Relaxed structures: P63/mmc PtSn(10-10) on Fm-3m Pd(100)

2 cells of PtSn(10-10) on 6 of Pd(100), with [0001] along [011]; the film is strained by +0.8% and +0.1% in the plane and −0.3% along its normal. The learned potential PET-MAD placed the film on the substrate, for up to three pairs of terminations. DFT then relaxed up to 6 Å on each side of the interface, with the rest of the substrate held and the rest of the film rigid, and the same atoms of each slab alone.

The interface (36 Pd, 16 Pt and 16 Sn atoms), relaxed in r2SCAN+rVV10:
68
Lattice="5.5115 0 0 0 8.2673 0 0 0 38.4" pbc="T T F"
Pd 1.38 1.379 7.191
Pd 4.136 1.379 7.191
Pd 1.38 4.134 7.191
Pd 4.136 4.134 7.191
Pd 1.38 6.89 7.191
Pd 4.136 6.89 7.191
Pd 0.001 0 9.11
Pd 2.757 0 9.11
Pd 0.001 2.756 9.11
Pd 2.757 2.756 9.11
Pd 0.001 5.512 9.11
Pd 2.757 5.512 9.11
Pd 1.379 1.379 11.042
Pd 4.135 1.379 11.042
Pd 1.379 4.135 11.042
Pd 4.135 4.135 11.042
Pd 1.379 6.89 11.042
Pd 4.135 6.89 11.042
Pd 0.007 0.021 12.97
Pd 2.752 0.021 12.97
Pd 0.006 2.757 12.982
Pd 2.753 2.757 12.982
Pd 0.007 5.492 12.97
Pd 2.752 5.492 12.97
Pd 4.135 6.89 14.843
Pd 4.135 1.414 14.949
Pd 4.135 4.099 14.949
Pd 1.379 6.89 14.882
Pd 1.379 1.405 14.97
Pd 1.379 4.108 14.97
Pd 2.817 5.559 16.836
Pd 5.453 5.558 16.837
Pd 2.818 8.222 16.835
Pd 5.453 8.221 16.836
Pd 2.777 2.756 17.061
Pd 5.492 2.756 17.061
Sn 1.38 0.886 18.713
Sn 1.381 4.622 18.712
Pt 2.769 6.888 19.485
Pt 5.504 6.888 19.485
Pt 2.799 2.754 19.949
Pt 5.473 2.754 19.949
Sn 4.137 0.559 20.809
Sn 4.136 4.949 20.809
Sn 1.381 6.888 21.867
Sn 1.38 2.754 22.183
Pt 0 0.642 23.196
Pt 2.761 0.642 23.195
Pt 0 4.866 23.196
Pt 2.761 4.866 23.195
Sn 4.136 2.754 24.374
Sn 4.136 6.888 24.374
Sn 1.381 0.686 25.573
Sn 1.381 4.82 25.573
Pt 0.003 2.752 26.736
Pt 2.758 2.751 26.735
Pt 0.003 6.886 26.736
Pt 2.758 6.884 26.735
Sn 4.137 0.685 27.905
Sn 4.137 4.819 27.905
Sn 1.384 2.748 29.105
Sn 1.384 6.882 29.105
Pt 0.022 0.681 30.226
Pt 2.742 0.679 30.228
Pt 0.022 4.815 30.226
Pt 2.742 4.813 30.228
Sn 4.141 2.749 31.272
Sn 4.141 6.883 31.272

The strained slab of P63/mmc PtSn(10-10) alone (16 Pt and 16 Sn atoms), relaxed in r2SCAN+rVV10:
32
Lattice="5.5115 0 0 0 8.2673 0 0 0 25.6" pbc="T T F"
Sn 1.38 0.689 6.513
Sn 1.38 4.823 6.513
Pt 0.001 2.756 7.589
Pt 2.759 2.756 7.589
Pt 0.001 6.89 7.589
Pt 2.759 6.89 7.589
Sn 4.136 0.689 8.619
Sn 4.136 4.823 8.619
Sn 1.38 2.756 9.89
Sn 1.38 6.89 9.89
Pt 2.766 0.69 11.023
Pt 5.506 0.69 11.024
Pt 2.766 4.823 11.023
Pt 5.506 4.823 11.024
Sn 4.136 2.756 12.201
Sn 4.136 6.89 12.201
Sn 1.381 0.688 13.399
Sn 1.381 4.822 13.399
Pt 0.003 2.754 14.563
Pt 2.757 2.753 14.561
Pt 0.003 6.888 14.563
Pt 2.757 6.886 14.561
Sn 4.136 0.688 15.731
Sn 4.136 4.822 15.731
Sn 1.383 2.751 16.932
Sn 1.383 6.884 16.932
Pt 0.021 0.683 18.053
Pt 2.741 0.681 18.054
Pt 0.021 4.817 18.053
Pt 2.741 4.815 18.054
Sn 4.14 2.751 19.098
Sn 4.14 6.885 19.098
